Relaxed crystal structures

Hf3Fe2Si3 (Cmcm), relaxed in r2SCAN:
{"group": "Cmcm", "cell": {"a": 3.709, "b": 10.295, "c": 12.972}, "sites": [["Hf", "4c", 0, 0.1361, 0.25], ["Hf", "8f", 0, 0.4286, 0.1182], ["Fe", "8f", 0, 0.2726, 0.5822], ["Si", "4c", 0, 0.8353, 0.25], ["Si", "8f", 0, 0.1037, 0.0415]]}

HfFeSi (Pnma), relaxed in PBE:
{"group": "Pnma", "cell": {"a": 6.352, "b": 3.977, "c": 6.926}, "sites": [["Hf", "4c", -0.0067, 0.25, 0.1978], ["Fe", "4c", 0.1566, 0.25, 0.562], ["Si", "4c", 0.7906, 0.25, 0.6072]]}

HfMnSi (P-62m), relaxed in PBE:
{"group": "P-62m", "cell": {"a": 6.717, "c": 3.38}, "sites": [["Hf", "3g", 0.5964, 0, 0.5], ["Mn", "3f", 0.2508, 0, 0], ["Si", "2c", "1/3", "2/3", 0], ["Si", "1b", 0, 0, 0.5]]}

HfMn2Si2 (Pbcm), relaxed in r2SCAN:
{"group": "Pbcm", "cell": {"a": 7.543, "b": 7.186, "c": 5.109}, "sites": [["Hf", "4d", 0.2504, 0.3966, 0.25], ["Mn", "4d", 0.1153, 0.0109, 0.25], ["Mn", "4c", 0.6188, 0.25, 0], ["Si", "4d", 0.416, 0.0499, 0.25], ["Si", "4c", 0.9524, 0.25, 0]]}

HfMn2Si2 (I4/mmm), relaxed in r2SCAN:
{"group": "I4/mmm", "cell": {"a": 3.701, "c": 10.367}, "sites": [["Hf", "2a", 0, 0, 0], ["Mn", "4d", 0, 0.5, 0.25], ["Si", "4e", 0, 0, 0.3888]]}

Hf2Mn4Si3 (Amm2), relaxed in r2SCAN:
{"group": "Amm2", "cell": {"a": 3.687, "b": 11.127, "c": 6.512}, "sites": [["Mn", "2b", 0.5, 0, 0.586], ["Hf", "4e", 0.5, 0.2932, 0.7051], ["Mn", "2a", 0, 0, 0.2298], ["Mn", "4d", 0, 0.1244, 0.8781], ["Si", "4d", 0, 0.3457, 0.0016], ["Si", "2b", 0.5, 0, 0.9765]]}
